Relaxed structures from a DFT study of these cases:
- a Si dangling bond (backed by one Ge, one O and one Si) with added F near the interface of HfO2/SiO2 on Si0.75Ge0.25(001) strained to Si
- a Si dangling bond (backed by one Ge, one O and one Si) near the interface of HfO2/SiO2 on Si0.75Ge0.25(001) strained to Si

They can include metastable forms and reference structures, such as a clean host or a free molecule. Learned potentials proposed many of the starting structures, and made any amorphous part.

A periodic cell (FGe22H4Hf33O130Si100, charge +1), relaxed in r2SCAN:
290
Lattice="10.8885 0 0 0 10.8885 0 1.0626 -0.3853 38.1647" pbc="T T T"
O 2.866 2.79 0.092
O 8.342 8.168 0.143
Si 4.066 3.897 0.197
Si 9.507 9.304 0.172
Si 1.613 1.776 0.314
Si 2.046 7.092 0.256
Si 4.111 9.426 0.255
Si 7.235 7.008 0.385
Si 7.531 1.843 0.459
Si 9.173 3.609 0.466
Si 0.299 8.176 1.45
Ge 2.856 0.083 1.522
Si 8.553 0.096 1.603
Si 5.709 2.832 1.577
Si 3.089 5.535 1.622
Ge 5.618 8.212 1.611
Ge 8.331 5.42 1.722
Ge 0.09 2.786 1.754
Si 4.32 1.435 2.891
Si 9.887 6.81 2.894
Ge 7.055 9.659 2.922
Ge 1.581 4.239 2.988
Si 1.551 9.546 2.954
Si 6.935 4.133 3.128
Si 4.361 6.836 3.085
Si 9.788 1.327 3.163
Ge 8.515 8.223 4.234
Si 5.657 0.119 4.306
Ge 2.962 2.77 4.346
Si 0.294 -0.011 4.449
Si 8.366 2.751 4.413
Si 0.223 5.532 4.426
Si 2.937 8.21 4.356
Si 5.667 5.524 4.51
Si 6.994 1.409 5.739
Si 7.188 6.884 5.682
Si 4.298 9.65 5.679
Si 1.612 1.393 5.796
Si 4.281 4.135 5.794
Si 9.742 4.122 5.78
Si 1.577 6.876 5.762
Si 9.781 9.551 5.751
Si 5.979 8.506 6.851
Ge 8.396 0.049 7.102
Ge 5.612 2.725 7.147
Si 2.979 0.056 7.167
Si 11.075 2.714 7.153
Ge 2.797 5.388 7.165
Si 8.407 5.506 7.167
Ge 11.064 8.156 7.167
F 5.101 7.291 7.774
Si 9.735 1.375 8.535
Ge 6.979 4.141 8.536
Ge 1.567 9.568 8.531
Si 4.289 1.381 8.593
Si 1.474 4.041 8.583
Si 9.724 6.804 8.604
Si 7.075 9.615 8.574
Si 3.991 6.484 8.87
Si 5.671 0.029 9.938
Si 11.019 -0.017 9.918
Ge 8.336 2.701 9.949
Si 2.918 2.759 9.929
Si 8.34 8.162 9.945
Si 11.061 5.43 9.97
Ge 2.883 8.19 10.039
Si 5.604 5.339 10.082
Si 1.527 1.362 11.161
Si 9.673 4.094 11.309
Si 6.95 6.818 11.311
Si 4.375 9.546 11.312
Si 6.984 1.331 11.411
Si 1.505 6.771 11.386
Si 9.671 9.52 11.366
Si 4.261 4.014 11.46
Ge 2.942 0.078 12.535
Ge 11.029 2.635 12.568
Si 2.944 5.501 12.746
Ge 8.302 5.452 12.717
Si 11.051 8.158 12.725
Si 8.314 -0.044 12.812
Si 5.642 2.666 12.833
Ge 5.66 8.17 12.785
Ge 1.528 4.041 13.92
Si 1.624 9.567 13.899
Si 4.26 1.28 14.132
Si 9.742 1.293 14.088
Si 9.707 6.82 14.112
Si 6.958 4.078 14.196
Si 4.207 6.883 14.212
Ge 7.013 9.505 14.378
Si 0.517 0.145 15.325
Si 2.612 2.474 15.266
Si 10.891 5.187 15.268
Si 8.686 2.938 15.353
Si 3.225 8.732 15.388
Si 5.026 10.37 15.45
Si 5.804 5.733 15.48
Si 8.224 7.809 15.658
O 1.534 1.348 15.762
O 9.791 4.072 15.819
O 7.024 6.735 15.9
H 0.78 5.805 16.36
O 3.04 3.287 16.596
O 8.15 2.155 16.678
O 11.156 10.203 16.717
O 2.435 8.605 16.845
H 5.272 -0.091 16.856
O 5.069 5.395 16.889
O 8.872 8.052 17.142
Si 1.242 9.329 17.708
O 6.454 3.542 18.023
Si 2.568 3.355 18.148
Si 7.829 2.695 18.178
O 1.043 3.95 18.239
O 10.002 5.878 18.158
Si 5.289 4.631 18.296
Si 9.756 7.464 18.387
O 11.188 8.216 18.4
O 2.663 1.87 18.746
O 9.203 3.438 18.658
O 3.805 4.192 18.812
Si 10.477 4.463 18.825
O 1.936 10.242 18.843
O 7.397 1.489 19.134
O 5.935 5.556 19.453
Si 2.044 0.732 19.7
O 8.968 7.706 19.804
O 11.433 1.258 20.053
O 6.644 10.05 20.142
Si 7.505 0.525 20.418
O 10.707 4.72 20.388
O 9.105 0.247 20.577
O 2.91 0.543 21.041
Si 6.375 5.174 20.972
Si 10.362 1.016 21.216
O 7.818 4.512 21.229
Si 9.178 7.975 21.398
Hf 5.98 8.785 21.485
O 5.271 4.14 21.593
O 6.375 6.648 21.668
O 10.357 8.935 21.726
O 7.061 1.189 21.811
O 3.236 5.736 21.819
Hf 9.696 4.445 22.002
O 4.128 8.21 22.028
O 10.007 2.401 22.056
O 9.306 6.565 22.248
O 7.843 8.562 22.225
O 2.841 3.118 22.322
O 1.531 7.675 22.306
Si 3.874 4.345 22.35
O 11.007 0.259 22.497
Si 2.996 7.165 22.525
O 5.364 10.267 22.739
Hf 3.138 1.013 22.954
O 11.278 4.797 23.302
Hf 0.674 9.214 23.279
O 2.563 9.934 23.448
Hf 7.566 6.626 23.501
Hf 6.562 0.831 23.702
O 4.891 1.946 23.745
O 1.572 1.792 23.886
O 3.824 4.582 24.007
O 6.455 4.994 23.973
Hf 10.417 1.519 24.12
O 8.845 4.847 24.109
O 8.392 1.966 24.164
O 3.331 7.191 24.2
O 5.861 7.604 24.192
Hf 1.829 3.808 24.328
Hf 4.417 9.178 24.288
O 11.447 7.81 24.815
Hf 10.417 6.015 24.892
O 8.719 7.44 24.947
O 10.621 10.581 24.892
Hf 5.022 5.907 25.137
O 6.202 10.129 25.052
O 3.699 0.321 25.208
Hf 7.486 3.59 25.168
O 10.985 3.057 25.413
O 1.366 5.462 25.622
O 6.566 1.654 25.707
Hf 4.527 2.186 25.878
O 2.7 2.993 26.053
O 5.572 3.997 26.085
Hf 2.139 7.3 26.164
O 3.699 8.755 26.187
O 6.687 6.255 26.473
O 3.745 6.008 26.662
O 8.586 9.755 26.679
O 9.777 5.978 26.766
Hf 6.801 -0.263 26.916
Hf 8.283 7.573 26.94
Hf 10.504 10.403 26.945
O 1.439 0.76 27.005
O 1.264 9.104 27.022
O 7.982 3.741 27.06
Hf 3.002 10.459 27.056
O 9.909 1.437 27.184
Hf 0.924 2.7 27.31
O 4.674 0.873 27.507
O 6.483 8.793 27.71
Hf 6.496 4.902 28.044
O 1.926 6.884 28.224
O 9.96 7.931 28.173
O 7.253 1.116 28.348
O 10.376 3.897 28.357
Hf 8.862 2.479 28.528
O 2.229 3.774 28.473
O 4.891 3.65 28.606
Hf 3.364 5.457 28.643
O 8.009 6.158 28.702
Hf 9.942 5.84 28.901
O 5.211 6.371 29.002
O 2.756 9.702 29.015
O 10.605 10.319 29.031
Hf 0.821 8.498 29.127
Hf 5.585 1.865 29.353
O 0.913 1.851 29.504
Hf 5.759 8.309 29.541
O 7.286 3.456 29.555
O 5.394 10.461 29.806
O 3.719 1.489 30.055
O 11.053 6.926 30.27
O 9.263 1.866 30.428
Hf 2.347 2.952 30.351
O 2.893 5.099 30.534
O 7.377 8.196 30.521
Hf 10.887 0.477 30.737
Hf 3.591 10.343 30.665
O 9.526 4.652 30.889
O 4.391 8.45 31.038
O 0.917 9.35 31.037
O 5.844 2.487 31.389
Hf 7.918 3.23 31.54
O 1.938 0.845 31.759
O 1.046 3.675 31.804
Si 10.568 4.491 32.102
Si 7.703 8.399 32.089
O 3.493 3.368 32.223
O 7.069 4.917 32.226
Hf 11.155 7.853 32.279
O 9.873 0.083 32.435
O 2.384 7.199 32.409
O 9.163 7.84 32.367
O 7.45 9.945 32.467
Hf 2.502 5.172 32.602
Si 4.824 2.589 32.66
O 7.798 1.702 32.793
O 11.223 5.8 32.773
O 6.49 7.582 32.904
O 3.21 9.827 32.851
Si 8.399 0.238 33.072
Si 2.744 0.464 33.141
O 4.255 1.112 33.054
O 4.718 5.931 33.094
Hf 4.049 7.939 33.097
O 9.75 3.575 33.207
Si 6.367 5.929 33.235
O 5.437 3.316 33.99
O 11.212 8.707 34.076
O 1.925 0.772 34.466
O 2.424 5.18 34.572
O 8.254 0.057 34.701
O 7.184 5.836 34.652
Si 9.974 3.43 34.86
O 3.411 7.602 34.965
O 11.499 2.879 35.213
O 8.785 2.507 35.42
O 9.639 4.909 35.412
O 9.265 7.469 35.396
O 3.483 2.546 35.487
Si 5.109 2.801 35.512
Si 10.767 8.132 35.502
Si 1.952 1.962 35.571
Si 8.492 6.059 35.594
Si 2.438 6.438 35.579
Si 7.798 1.24 35.697
O 6.186 1.57 35.672
O 11.824 6.973 35.9
O 10.823 9.224 36.745
O 5.444 3.808 36.761
O 1.861 1.282 37.047
O 2.871 5.869 37.052
O 7.888 5.992 37.109
O 8.122 0.779 37.21
H 5.838 9.629 37.23
H 10.752 3.69 37.332
O 4.081 7.928 37.938

A periodic cell (FGe22H4Hf33O130Si100, charge -1), relaxed in r2SCAN:
290
Lattice="10.8885 0 0 0 10.8885 0 1.0626 -0.3853 38.1647" pbc="T T T"
O 2.838 2.76 0.037
O 8.302 8.125 0.094
Si 4.04 3.858 0.219
Si 9.464 9.263 0.201
Si 1.592 1.747 0.319
Si 1.985 7.052 0.302
Si 4.057 9.379 0.277
Si 7.194 6.975 0.397
Si 7.491 1.794 0.495
Si 9.131 3.563 0.486
Ge 2.819 0.055 1.531
Si 0.229 8.134 1.501
Si 8.503 0.04 1.636
Si 5.661 2.768 1.605
Si 3.058 5.495 1.637
Ge 5.577 8.17 1.623
Ge 8.288 5.385 1.726
Ge 0.067 2.752 1.753
Si 4.282 1.369 2.939
Ge 1.549 4.202 3.003
Si 9.789 6.783 2.96
Si 1.51 9.526 2.96
Ge 7.009 9.597 2.969
Si 6.898 4.087 3.128
Si 4.328 6.792 3.105
Si 9.768 1.287 3.16
Si 2.901 8.197 4.344
Si 5.607 0.03 4.366
Ge 2.927 2.731 4.367
Si 8.339 2.706 4.4
Si 0.186 5.506 4.428
Ge 8.388 8.148 4.358
Si 5.63 5.456 4.521
Si 0.251 10.841 4.471
Si 6.987 1.355 5.729
Si 1.549 6.87 5.731
Si 1.578 1.361 5.814
Si 4.243 4.095 5.809
Si 9.709 4.09 5.761
Si 7.024 6.817 5.834
Si 4.275 9.529 5.751
Si 9.732 9.516 5.779
Ge 8.348 -0.003 7.139
Ge 5.623 2.667 7.139
Si 11.05 2.724 7.146
Si 2.954 0.001 7.154
Ge 2.849 5.497 7.155
Si 8.4 5.46 7.179
Ge 11.058 8.145 7.172
Si 5.64 8.19 7.174
Si 9.726 1.357 8.537
Si 1.444 4.107 8.537
Si 4.293 1.281 8.576
Ge 6.992 4.113 8.551
Si 4.304 6.819 8.557
Si 9.707 6.805 8.603
Si 7.01 9.523 8.566
Ge 1.551 9.561 8.554
F 4.133 3.98 8.805
Si 3.063 2.914 9.787
Si 5.694 -0.003 9.944
Si 11.065 0.035 9.936
Ge 8.357 2.701 9.956
Si 5.632 5.473 9.991
Si 11.06 5.456 9.961
Ge 2.958 8.179 9.965
Si 8.373 8.2 9.954
Si 1.626 1.475 11.065
Si 9.694 4.111 11.306
Si 1.563 6.797 11.337
Si 6.999 6.847 11.298
Si 4.366 9.559 11.312
Si 6.99 1.347 11.404
Si 9.713 9.562 11.355
Si 4.325 4.126 11.468
Ge 2.95 0.138 12.495
Ge 11.082 2.649 12.524
Ge 8.335 5.485 12.711
Si 11.103 8.186 12.69
Si 8.341 -0.014 12.804
Si 5.676 2.731 12.817
Si 2.972 5.545 12.755
Ge 5.685 8.192 12.766
Ge 1.55 4.067 13.903
Si 1.658 9.61 13.879
Si 4.286 1.325 14.095
Si 9.78 1.334 14.066
Si 9.752 6.852 14.097
Si 7.004 4.109 14.193
Si 4.236 6.923 14.215
Ge 7.034 9.535 14.362
Si 2.637 2.498 15.241
Si 0.547 0.181 15.305
Si 8.732 2.98 15.339
Si 10.924 5.213 15.256
Si 3.263 8.781 15.368
Si 5.054 10.423 15.426
Si 5.846 5.765 15.46
Si 8.25 7.841 15.632
O 1.569 1.374 15.781
O 9.83 4.106 15.86
O 7.063 6.758 15.923
H 0.81 5.826 16.359
O 3.075 3.3 16.593
O 8.187 2.195 16.678
O 11.179 10.245 16.717
H 5.292 -0.031 16.836
O 2.469 8.647 16.843
O 5.122 5.404 16.886
O 8.895 8.079 17.141
Si 1.266 9.361 17.681
Si 2.599 3.377 18.129
O 6.476 3.541 18.088
Si 7.865 2.711 18.169
O 10.032 5.907 18.185
O 1.073 3.967 18.256
Si 5.314 4.647 18.283
Si 9.784 7.499 18.367
O 11.214 8.253 18.404
O 9.226 3.461 18.689
O 2.691 1.902 18.767
O 3.829 4.216 18.814
Si 10.505 4.483 18.813
O 1.95 10.26 18.85
O 7.464 1.487 19.129
O 5.944 5.577 19.461
Si 2.061 0.751 19.684
O 9 7.732 19.807
O 0.56 1.278 20.057
O 6.667 10.062 20.149
Si 7.532 0.539 20.415
O 10.732 4.728 20.392
O 9.124 0.242 20.624
O 2.917 0.559 21.043
Si 6.38 5.178 20.967
Si 10.39 1.025 21.221
O 7.824 4.525 21.255
Si 9.191 7.98 21.395
Hf 5.996 8.784 21.466
O 5.278 4.144 21.6
O 6.373 6.647 21.682
O 7.066 1.206 21.806
O 3.244 5.746 21.826
O 10.353 8.947 21.771
Hf 9.715 4.454 21.985
O 10.027 2.405 22.073
O 4.144 8.219 22.055
O 7.846 8.555 22.224
O 2.841 3.13 22.329
O 9.321 6.57 22.253
O 1.543 7.686 22.315
Si 3.881 4.352 22.35
O 11.054 0.274 22.501
Si 3.006 7.172 22.533
O 5.393 10.259 22.735
Hf 3.137 1.02 22.945
O 11.286 4.803 23.311
Hf 0.689 9.224 23.292
Hf 7.574 6.618 23.494
O 2.583 9.941 23.456
Hf 6.572 0.836 23.69
O 4.894 1.942 23.741
O 1.586 1.802 23.903
O 3.833 4.585 24.01
O 6.462 4.99 23.982
Hf 10.43 1.528 24.119
O 8.853 4.85 24.12
O 8.402 1.965 24.169
O 3.338 7.19 24.209
O 5.873 7.597 24.211
Hf 1.839 3.816 24.335
Hf 4.436 9.177 24.283
O 11.456 7.815 24.825
Hf 10.422 6.02 24.893
O 10.627 10.587 24.894
O 8.722 7.439 24.95
O 6.215 10.132 25.049
Hf 5.032 5.906 25.145
O 3.712 0.322 25.221
Hf 7.497 3.591 25.171
O 10.992 3.06 25.42
O 1.372 5.466 25.63
O 6.572 1.655 25.704
Hf 4.534 2.182 25.877
O 2.711 2.997 26.061
O 5.581 3.994 26.092
Hf 2.151 7.302 26.17
O 3.71 8.757 26.189
O 6.693 6.255 26.484
O 3.753 6.006 26.668
O 8.595 9.754 26.683
O 9.782 5.98 26.769
Hf 6.81 -0.26 26.913
Hf 8.29 7.57 26.943
Hf 10.514 10.403 26.948
O 1.448 0.758 27.004
O 1.274 9.104 27.028
O 7.99 3.741 27.064
Hf 3.014 10.457 27.063
O 9.916 1.435 27.189
Hf 0.933 2.698 27.316
O 4.686 0.874 27.511
O 6.483 8.801 27.712
Hf 6.503 4.898 28.05
O 1.942 6.89 28.231
O 9.965 7.93 28.178
O 7.26 1.117 28.347
O 10.383 3.897 28.356
Hf 8.87 2.478 28.534
O 2.232 3.776 28.476
O 4.896 3.654 28.613
Hf 3.373 5.454 28.653
O 8.015 6.156 28.706
Hf 9.947 5.836 28.91
O 5.218 6.372 29.005
O 2.763 9.707 29.027
O 10.611 10.318 29.03
Hf 0.825 8.494 29.137
Hf 5.591 1.864 29.361
O 0.915 1.85 29.498
Hf 5.754 8.312 29.544
O 7.292 3.452 29.557
O 5.405 10.471 29.818
O 3.719 1.492 30.045
O 11.063 6.916 30.266
O 9.272 1.865 30.427
Hf 2.347 2.952 30.356
O 2.896 5.093 30.536
O 7.372 8.187 30.517
Hf 10.891 0.472 30.742
Hf 3.602 10.348 30.678
O 9.528 4.652 30.883
O 4.391 8.454 31.039
O 0.902 9.342 31.043
O 5.838 2.491 31.388
Hf 7.919 3.226 31.552
O 1.937 0.837 31.748
O 1.04 3.667 31.803
Si 10.562 4.485 32.106
Si 7.699 8.383 32.088
O 3.487 3.358 32.223
O 7.056 4.914 32.21
O 9.159 7.817 32.348
Hf 11.152 7.85 32.303
O 9.868 0.077 32.428
O 2.379 7.192 32.411
O 7.452 9.93 32.459
Hf 2.5 5.163 32.618
Si 4.82 2.581 32.666
O 7.788 1.681 32.77
O 11.221 5.792 32.774
O 3.196 9.817 32.849
O 6.484 7.571 32.899
O 4.252 1.091 33.019
Si 8.394 0.226 33.075
Si 2.736 0.456 33.14
O 4.708 5.923 33.084
Hf 4.038 7.93 33.118
O 9.731 3.567 33.196
Si 6.358 5.917 33.233
O 5.431 3.301 33.993
O 11.177 8.711 34.082
O 1.907 0.763 34.45
O 2.429 5.172 34.573
O 7.171 5.816 34.641
O 8.244 0.044 34.694
Si 9.958 3.414 34.866
O 3.399 7.581 34.965
O 11.49 2.868 35.182
O 3.47 2.527 35.449
O 8.764 2.485 35.39
O 9.621 4.897 35.394
O 9.24 7.451 35.372
Si 5.098 2.781 35.527
Si 10.737 8.122 35.517
O 6.173 1.542 35.648
Si 1.938 1.947 35.575
Si 8.472 6.042 35.606
Si 2.421 6.421 35.602
Si 7.785 1.218 35.71
O 11.798 6.95 35.852
O 5.436 3.78 36.766
O 10.803 9.193 36.76
O 1.843 1.257 37.03
O 2.822 5.849 37.066
O 7.855 5.964 37.099
O 8.112 0.756 37.208
H 5.768 9.559 37.226
H 10.674 3.599 37.319
O 4.003 7.897 37.959

A periodic cell (FGe22H4Hf33O130Si100, charge +1), relaxed in HSE06:
290
Lattice="10.8885 0 0 0 10.8885 0 1.0626 -0.3853 38.1647" pbc="T T T"
O 2.822 2.799 0.116
Si 4.031 3.889 0.213
O 8.285 8.165 0.16
Si 9.456 9.29 0.189
Si 1.579 1.774 0.324
Si 1.978 7.089 0.278
Si 4.044 9.425 0.268
Si 7.173 7.011 0.384
Si 7.483 1.821 0.483
Si 9.119 3.587 0.486
Ge 2.808 0.091 1.536
Si 0.221 8.161 1.484
Si 8.503 0.074 1.627
Si 5.661 2.808 1.596
Si 3.053 5.538 1.621
Ge 5.56 8.213 1.617
Ge 8.26 5.409 1.709
Ge 10.932 2.772 1.762
Si 4.276 1.42 2.914
Si 9.762 6.813 2.918
Si 1.493 9.551 2.948
Ge 1.538 4.243 2.974
Ge 6.996 9.644 2.952
Si 6.898 4.109 3.129
Si 4.314 6.832 3.095
Si 9.746 1.312 3.173
Si 5.599 0.1 4.334
Ge 2.916 2.772 4.342
Si 2.885 8.231 4.335
Ge 8.378 8.182 4.326
Si 8.329 2.735 4.423
Si 0.134 5.522 4.375
Si 0.243 -0.024 4.461
Si 5.632 5.499 4.495
Si 6.951 1.399 5.749
Si 1.468 6.897 5.659
Si 4.256 9.621 5.7
Si 1.574 1.399 5.784
Si 4.245 4.144 5.771
Si 9.719 4.116 5.771
Si 7.024 6.841 5.807
Si 9.711 9.545 5.754
Ge 2.772 5.503 7.037
Ge 8.339 0.025 7.128
Si 2.955 0.079 7.143
Ge 11.034 8.171 7.147
Si 5.662 8.299 7.071
Ge 5.583 2.741 7.152
Si 0.208 2.754 7.154
Si 8.407 5.497 7.17
Si 3.994 7.14 8.216
Si 9.762 1.355 8.516
Ge 7.095 4.034 8.532
Ge 1.525 9.62 8.503
Si 4.294 1.367 8.589
Si 1.55 4.116 8.553
Si 9.734 6.8 8.597
Si 7.009 9.544 8.565
F 4.842 5.985 9.226
Si 5.7 0.03 9.933
Si 11.034 0.01 9.927
Si 2.971 2.79 9.906
Si 11.098 5.441 9.949
Si 8.373 8.174 9.935
Ge 8.421 2.638 9.989
Ge 2.893 8.259 9.963
Si 5.964 5.134 10.271
Si 1.581 1.383 11.142
Si 9.739 4.095 11.307
Si 1.584 6.776 11.319
Si 4.402 9.554 11.286
Si 7.022 1.3 11.423
Si 7.082 6.828 11.375
Si 9.715 9.516 11.36
Si 4.342 3.974 11.485
Ge 2.993 0.09 12.526
Ge 11.084 2.631 12.565
Si 3.019 5.514 12.704
Si 11.127 8.149 12.687
Si 8.358 -0.066 12.814
Ge 8.409 5.439 12.765
Ge 5.685 8.163 12.765
Si 5.705 2.629 12.865
Ge 1.604 4.047 13.884
Si 1.672 9.57 13.877
Si 9.784 1.286 14.073
Si 9.808 6.83 14.128
Si 4.309 1.258 14.151
Si 7.018 4.067 14.2
Si 4.255 6.877 14.205
Ge 7.054 9.483 14.366
Si 0.561 0.144 15.3
Si 2.658 2.474 15.254
Si 8.747 2.934 15.348
Si 10.973 5.175 15.264
Si 3.265 8.726 15.369
Si 5.075 10.343 15.448
Si 5.862 5.726 15.469
Si 8.28 7.803 15.649
O 1.565 1.358 15.721
O 9.864 4.061 15.786
O 7.095 6.713 15.869
H 0.859 5.757 16.376
O 3.05 3.289 16.59
O 8.206 2.162 16.674
O 11.208 10.21 16.694
O 2.475 8.609 16.824
H 5.327 -0.133 16.856
O 5.127 5.395 16.876
O 8.909 8.055 17.137
Si 1.287 9.339 17.689
O 6.487 3.532 18.009
Si 2.592 3.363 18.143
Si 7.869 2.701 18.169
O 10.054 5.896 18.154
O 1.076 3.968 18.255
Si 5.329 4.625 18.281
Si 9.799 7.479 18.381
O 11.227 8.234 18.381
O 9.229 3.466 18.642
O 2.675 1.882 18.746
O 3.841 4.192 18.787
Si 10.508 4.48 18.827
O 1.979 10.251 18.822
O 7.445 1.497 19.126
O 5.965 5.541 19.447
Si 2.064 0.735 19.69
O 9.017 7.722 19.797
O 11.445 1.234 20.042
O 6.656 10.063 20.129
Si 7.522 0.532 20.412
O 10.711 4.725 20.391
O 9.118 0.248 20.588
O 2.924 0.558 21.032
Si 6.378 5.176 20.975
Si 10.38 1.014 21.213
O 7.815 4.516 21.25
Si 9.19 7.975 21.396
Hf 5.986 8.791 21.465
O 5.264 4.157 21.594
O 6.371 6.652 21.659
O 7.066 1.192 21.8
O 3.235 5.752 21.829
O 10.354 8.936 21.763
O 10.026 2.401 22.047
Hf 9.699 4.449 22.005
O 4.141 8.219 22.025
O 9.307 6.563 22.238
O 7.845 8.551 22.202
O 2.845 3.138 22.328
O 1.547 7.7 22.307
Si 3.874 4.363 22.356
O 11.027 0.267 22.495
Si 3.007 7.184 22.528
O 5.398 10.255 22.738
Hf 3.13 1.029 22.947
O 11.267 4.798 23.312
Hf 0.69 9.227 23.289
O 2.584 9.949 23.443
Hf 7.566 6.633 23.493
Hf 6.569 0.841 23.691
O 4.885 1.935 23.735
O 1.572 1.813 23.878
O 3.827 4.595 24.009
O 6.458 5.006 23.983
Hf 10.425 1.535 24.112
O 8.843 4.858 24.105
O 8.395 1.981 24.159
O 3.34 7.208 24.2
O 5.867 7.607 24.199
Hf 1.832 3.824 24.338
Hf 4.431 9.19 24.29
O 11.451 7.821 24.818
Hf 10.413 6.027 24.892
O 8.718 7.436 24.944
O 10.628 10.604 24.892
Hf 5.028 5.914 25.148
O 6.205 10.15 25.055
O 3.697 0.331 25.219
Hf 7.485 3.603 25.174
O 10.992 3.059 25.416
O 1.364 5.478 25.617
O 6.564 1.672 25.689
Hf 4.526 2.188 25.867
O 2.701 3.001 26.052
O 5.571 4.004 26.088
Hf 2.143 7.311 26.169
O 3.694 8.771 26.184
O 6.684 6.265 26.484
O 3.742 6.023 26.666
O 8.594 9.762 26.679
O 9.774 5.99 26.766
Hf 6.813 -0.252 26.916
Hf 8.287 7.577 26.942
Hf 10.512 10.422 26.947
O 1.441 0.768 27.015
O 1.266 9.116 27.028
O 7.972 3.75 27.068
Hf 3.004 10.468 27.066
O 9.914 1.451 27.198
Hf 0.922 2.706 27.318
O 4.676 0.894 27.503
O 6.493 8.814 27.719
Hf 6.496 4.915 28.053
O 1.927 6.894 28.224
O 9.962 7.928 28.177
O 7.246 1.133 28.342
O 10.371 3.907 28.36
Hf 8.857 2.492 28.534
O 2.227 3.778 28.478
O 4.893 3.675 28.623
Hf 3.364 5.462 28.648
O 8.011 6.169 28.702
Hf 9.943 5.852 28.901
O 5.203 6.391 29.004
O 2.756 9.711 29.025
O 10.606 10.322 29.026
Hf 0.819 8.505 29.129
Hf 5.579 1.876 29.354
O 0.905 1.861 29.517
Hf 5.755 8.329 29.545
O 7.281 3.459 29.563
O 5.386 10.476 29.8
O 3.716 1.503 30.057
O 11.05 6.934 30.271
O 9.25 1.866 30.426
Hf 2.34 2.963 30.358
O 2.877 5.101 30.532
O 7.368 8.218 30.528
Hf 10.876 0.48 30.736
Hf 3.591 10.361 30.673
O 9.527 4.642 30.912
O 0.894 9.354 31.038
O 4.397 8.477 31.052
O 5.842 2.485 31.399
Hf 7.913 3.233 31.548
O 1.932 0.843 31.758
O 1.05 3.682 31.822
Si 10.57 4.491 32.123
Si 7.7 8.409 32.093
O 3.496 3.383 32.217
O 7.057 4.917 32.231
Hf 11.146 7.858 32.285
O 9.867 0.091 32.435
O 2.384 7.21 32.416
O 9.158 7.846 32.359
O 7.451 9.951 32.481
Hf 2.503 5.184 32.606
Si 4.816 2.594 32.663
O 7.805 1.707 32.799
O 11.227 5.807 32.771
O 6.492 7.588 32.904
O 3.204 9.839 32.857
O 4.237 1.121 33.048
Si 8.399 0.245 33.08
Si 2.732 0.471 33.144
O 4.717 5.949 33.096
Hf 4.045 7.951 33.107
O 9.761 3.584 33.236
Si 6.364 5.939 33.233
O 5.416 3.31 34.001
O 11.183 8.709 34.086
O 1.908 0.784 34.462
O 2.423 5.199 34.574
O 7.177 5.841 34.647
O 8.252 0.062 34.706
Si 9.97 3.431 34.887
O 3.412 7.61 34.974
O 11.495 2.886 35.24
O 8.79 2.494 35.435
O 9.612 4.901 35.443
O 9.256 7.458 35.405
O 3.474 2.531 35.5
Si 5.097 2.789 35.522
Si 10.75 8.132 35.512
Si 1.941 1.958 35.583
Si 8.472 6.059 35.604
Si 2.433 6.452 35.584
Si 7.794 1.237 35.706
O 6.184 1.57 35.669
O 11.821 6.987 35.896
O 5.424 3.783 36.78
O 10.789 9.208 36.767
O 1.848 1.267 37.049
O 2.841 5.88 37.061
O 7.839 6.008 37.102
O 8.096 0.775 37.221
H 5.761 9.612 37.23
H 10.694 3.642 37.342
O 3.981 7.954 37.981
